Relaxed structures: K2YO6I

Biaxial strain was applied to K2YO6I in the (001) plane. Positive strain is tensile. Indices refer to the conventional cell of the ordered crystal (Fm-3m). The atoms and the rest of the lattice relaxed, so that the only stress is the imposed one.

K2YO6I (Fm-3m), relaxed in rVV10 (our DFT code):
{"group": "Fm-3m", "cell": {"a": 8.32}, "sites": [["I", "4b", 0, 0, 0.5], ["K", "8c", 0.25, 0.25, 0.25], ["O", "24e", 0, 0, 0.2695], ["Y", "4a", 0, 0, 0]]}

K2YO6I (Fm-3m), relaxed in r2SCAN+rVV10 (VASP):
{"group": "Fm-3m", "cell": {"a": 8.193}, "sites": [["I", "4b", 0, 0, 0.5], ["K", "8c", 0.25, 0.25, 0.25], ["O", "24e", 0, 0, 0.2716], ["Y", "4a", 0, 0, 0]]}

K2YO6I (Fm-3m), relaxed in LDA (CP2K):
{"group": "Fm-3m", "cell": {"a": 8.212}, "sites": [["I", "4b", 0, 0, 0.5], ["K", "8c", 0.25, 0.25, 0.25], ["O", "24e", 0, 0, 0.2652], ["Y", "4a", 0, 0, 0]]}

K2YO6I (Fm-3m), +1% biaxial strain in the (001) plane, relaxed in HSE06 (our DFT code):
{"group": "I4/mmm", "cell": {"a": 5.867, "c": 8.181}, "sites": [["I", "2b", 0, 0, 0.5], ["K", "4d", 0, 0.5, 0.25], ["O", "4e", 0, 0, 0.2715], ["O", "8h", 0.2264, 0.2264, 0.5], ["Y", "2a", 0, 0, 0]]}

K2YO6I (Fm-3m), +1% biaxial strain in the (001) plane, relaxed in PBEsol (VASP):
{"group": "I4/mmm", "cell": {"a": 5.865, "c": 8.183}, "sites": [["I", "2b", 0, 0, 0.5], ["K", "4d", 0, 0.5, 0.25], ["O", "4e", 0, 0, 0.2694], ["O", "8h", 0.2288, 0.2288, 0.5], ["Y", "2a", 0, 0, 0]]}

K2YO6I (Fm-3m), +1% biaxial strain in the (001) plane, relaxed in r2SCAN (our DFT code):
{"group": "I4/mmm", "cell": {"a": 5.875, "c": 8.195}, "sites": [["I", "2b", 0, 0, 0.5], ["K", "4d", 0, 0.5, 0.25], ["O", "4e", 0, 0, 0.2709], ["O", "8h", 0.2273, 0.2273, 0.5], ["Y", "2a", 0, 0, 0]]}

K2YO6I (Fm-3m), +1% biaxial strain in the (001) plane, relaxed in rVV10 (our DFT code):
{"group": "I4/mmm", "cell": {"a": 5.942, "c": 8.29}, "sites": [["I", "2b", 0, 0, 0.5], ["K", "4d", 0, 0.5, 0.25], ["O", "4e", 0, 0, 0.2688], ["O", "8h", 0.2295, 0.2295, 0.5], ["Y", "2a", 0, 0, 0]]}

K2YO6I (Fm-3m), +1% biaxial strain in the (001) plane, relaxed in r2SCAN+rVV10 (VASP):
{"group": "I4/mmm", "cell": {"a": 5.851, "c": 8.163}, "sites": [["I", "2b", 0, 0, 0.5], ["K", "4d", 0, 0.5, 0.25], ["O", "4e", 0, 0, 0.2708], ["O", "8h", 0.2274, 0.2274, 0.5], ["Y", "2a", 0, 0, 0]]}

K2YO6I (Fm-3m), +1% biaxial strain in the (001) plane, relaxed in LDA (CP2K):
{"group": "I4/mmm", "cell": {"a": 5.865, "c": 8.186}, "sites": [["I", "2b", 0, 0, 0.5], ["K", "4d", 0, 0.5, 0.25], ["O", "4e", 0, 0, 0.2646], ["O", "8h", 0.2339, 0.2339, 0.5], ["Y", "2a", 0, 0, 0]]}

K2YO6I (Fm-3m), +2% biaxial strain in the (001) plane, relaxed in HSE06 (our DFT code):
{"group": "I4/mmm", "cell": {"a": 5.925, "c": 8.15}, "sites": [["I", "2b", 0, 0, 0.5], ["K", "4d", 0, 0.5, 0.25], ["O", "4e", 0, 0, 0.2706], ["O", "8h", 0.2251, 0.2251, 0.5], ["Y", "2a", 0, 0, 0]]}

K2YO6I (Fm-3m), +2% biaxial strain in the (001) plane, relaxed in PBEsol (VASP):
{"group": "I4/mmm", "cell": {"a": 5.923, "c": 8.155}, "sites": [["I", "2b", 0, 0, 0.5], ["K", "4d", 0, 0.5, 0.25], ["O", "4e", 0, 0, 0.2686], ["O", "8h", 0.2277, 0.2277, 0.5], ["Y", "2a", 0, 0, 0]]}

K2YO6I (Fm-3m), +2% biaxial strain in the (001) plane, relaxed in r2SCAN (our DFT code):
{"group": "I4/mmm", "cell": {"a": 5.933, "c": 8.167}, "sites": [["I", "2b", 0, 0, 0.5], ["K", "4d", 0, 0.5, 0.25], ["O", "4e", 0, 0, 0.2701], ["O", "8h", 0.2261, 0.2261, 0.5], ["Y", "2a", 0, 0, 0]]}

K2YO6I (Fm-3m), +2% biaxial strain in the (001) plane, relaxed in rVV10 (our DFT code):
{"group": "I4/mmm", "cell": {"a": 6.0, "c": 8.262}, "sites": [["I", "2b", 0, 0, 0.5], ["K", "4d", 0, 0.5, 0.25], ["O", "4e", 0, 0, 0.2681], ["O", "8h", 0.2285, 0.2285, 0.5], ["Y", "2a", 0, 0, 0]]}

K2YO6I (Fm-3m), +2% biaxial strain in the (001) plane, relaxed in r2SCAN+rVV10 (VASP):
{"group": "I4/mmm", "cell": {"a": 5.909, "c": 8.135}, "sites": [["I", "2b", 0, 0, 0.5], ["K", "4d", 0, 0.5, 0.25], ["O", "4e", 0, 0, 0.2701], ["O", "8h", 0.2263, 0.2263, 0.5], ["Y", "2a", 0, 0, 0]]}

K2YO6I (Fm-3m), +2% biaxial strain in the (001) plane, relaxed in LDA (CP2K):
{"group": "I4/mmm", "cell": {"a": 5.923, "c": 8.161}, "sites": [["I", "2b", 0, 0, 0.5], ["K", "4d", 0, 0.5, 0.25], ["O", "4e", 0, 0, 0.2639], ["O", "8h", 0.233, 0.233, 0.5], ["Y", "2a", 0, 0, 0]]}

K2YO6I (Fm-3m), +3% biaxial strain in the (001) plane, relaxed in HSE06 (our DFT code):
{"group": "I4/mmm", "cell": {"a": 5.983, "c": 8.12}, "sites": [["I", "2b", 0, 0, 0.5], ["K", "4d", 0, 0.5, 0.25], ["O", "4e", 0, 0, 0.2697], ["O", "8h", 0.2237, 0.2237, 0.5], ["Y", "2a", 0, 0, 0]]}

K2YO6I (Fm-3m), +3% biaxial strain in the (001) plane, relaxed in PBEsol (VASP):
{"group": "I4/mmm", "cell": {"a": 5.981, "c": 8.13}, "sites": [["I", "2b", 0, 0, 0.5], ["K", "4d", 0, 0.5, 0.25], ["O", "4e", 0, 0, 0.2679], ["O", "8h", 0.2265, 0.2265, 0.5], ["Y", "2a", 0, 0, 0]]}

K2YO6I (Fm-3m), +3% biaxial strain in the (001) plane, relaxed in r2SCAN (our DFT code):
{"group": "I4/mmm", "cell": {"a": 5.991, "c": 8.14}, "sites": [["I", "2b", 0, 0, 0.5], ["K", "4d", 0, 0.5, 0.25], ["O", "4e", 0, 0, 0.2693], ["O", "8h", 0.2249, 0.2249, 0.5], ["Y", "2a", 0, 0, 0]]}

K2YO6I (Fm-3m), +3% biaxial strain in the (001) plane, relaxed in rVV10 (our DFT code):
{"group": "I4/mmm", "cell": {"a": 6.059, "c": 8.236}, "sites": [["I", "2b", 0, 0, 0.5], ["K", "4d", 0, 0.5, 0.25], ["O", "4e", 0, 0, 0.2674], ["O", "8h", 0.2275, 0.2275, 0.5], ["Y", "2a", 0, 0, 0]]}

K2YO6I (Fm-3m), +3% biaxial strain in the (001) plane, relaxed in r2SCAN+rVV10 (VASP):
{"group": "I4/mmm", "cell": {"a": 5.967, "c": 8.108}, "sites": [["I", "2b", 0, 0, 0.5], ["K", "4d", 0, 0.5, 0.25], ["O", "4e", 0, 0, 0.2693], ["O", "8h", 0.225, 0.225, 0.5], ["Y", "2a", 0, 0, 0]]}

K2YO6I (Fm-3m), +3% biaxial strain in the (001) plane, relaxed in LDA (CP2K):
{"group": "I4/mmm", "cell": {"a": 5.981, "c": 8.138}, "sites": [["I", "2b", 0, 0, 0.5], ["K", "4d", 0, 0.5, 0.25], ["O", "4e", 0, 0, 0.2632], ["O", "8h", 0.2319, 0.2319, 0.5], ["Y", "2a", 0, 0, 0]]}

K2YO6I (Fm-3m), +3% biaxial strain in the (001) plane, other dimensions held, relaxed in HSE06 (our DFT code):
{"group": "I4/mmm", "cell": {"a": 5.983, "c": 8.215}, "sites": [["I", "2b", 0, 0, 0.5], ["K", "4d", 0, 0.5, 0.25], ["O", "4e", 0, 0, 0.271], ["O", "8h", 0.224, 0.224, 0.5], ["Y", "2a", 0, 0, 0]]}

K2YO6I (Fm-3m), +3% biaxial strain in the (001) plane, other dimensions held, relaxed in PBEsol (VASP):
{"group": "I4/mmm", "cell": {"a": 5.981, "c": 8.212}, "sites": [["I", "2b", 0, 0, 0.5], ["K", "4d", 0, 0.5, 0.25], ["O", "4e", 0, 0, 0.2688], ["O", "8h", 0.2267, 0.2267, 0.5], ["Y", "2a", 0, 0, 0]]}

K2YO6I (Fm-3m), +3% biaxial strain in the (001) plane, other dimensions held, relaxed in r2SCAN (our DFT code):
{"group": "I4/mmm", "cell": {"a": 5.991, "c": 8.226}, "sites": [["I", "2b", 0, 0, 0.5], ["K", "4d", 0, 0.5, 0.25], ["O", "4e", 0, 0, 0.2703], ["O", "8h", 0.2251, 0.2251, 0.5], ["Y", "2a", 0, 0, 0]]}

K2YO6I (Fm-3m), +3% biaxial strain in the (001) plane, other dimensions held, relaxed in rVV10 (our DFT code):
{"group": "I4/mmm", "cell": {"a": 6.059, "c": 8.32}, "sites": [["I", "2b", 0, 0, 0.5], ["K", "4d", 0, 0.5, 0.25], ["O", "4e", 0, 0, 0.2682], ["O", "8h", 0.2277, 0.2277, 0.5], ["Y", "2a", 0, 0, 0]]}

K2YO6I (Fm-3m), +3% biaxial strain in the (001) plane, other dimensions held, relaxed in r2SCAN+rVV10 (VASP):
{"group": "I4/mmm", "cell": {"a": 5.967, "c": 8.193}, "sites": [["I", "2b", 0, 0, 0.5], ["K", "4d", 0, 0.5, 0.25], ["O", "4e", 0, 0, 0.2704], ["O", "8h", 0.2252, 0.2252, 0.5], ["Y", "2a", 0, 0, 0]]}

K2YO6I (Fm-3m), +3% biaxial strain in the (001) plane, other dimensions held, relaxed in LDA (CP2K):
{"group": "I4/mmm", "cell": {"a": 5.981, "c": 8.212}, "sites": [["I", "2b", 0, 0, 0.5], ["K", "4d", 0, 0.5, 0.25], ["O", "4e", 0, 0, 0.2639], ["O", "8h", 0.2321, 0.2321, 0.5], ["Y", "2a", 0, 0, 0]]}
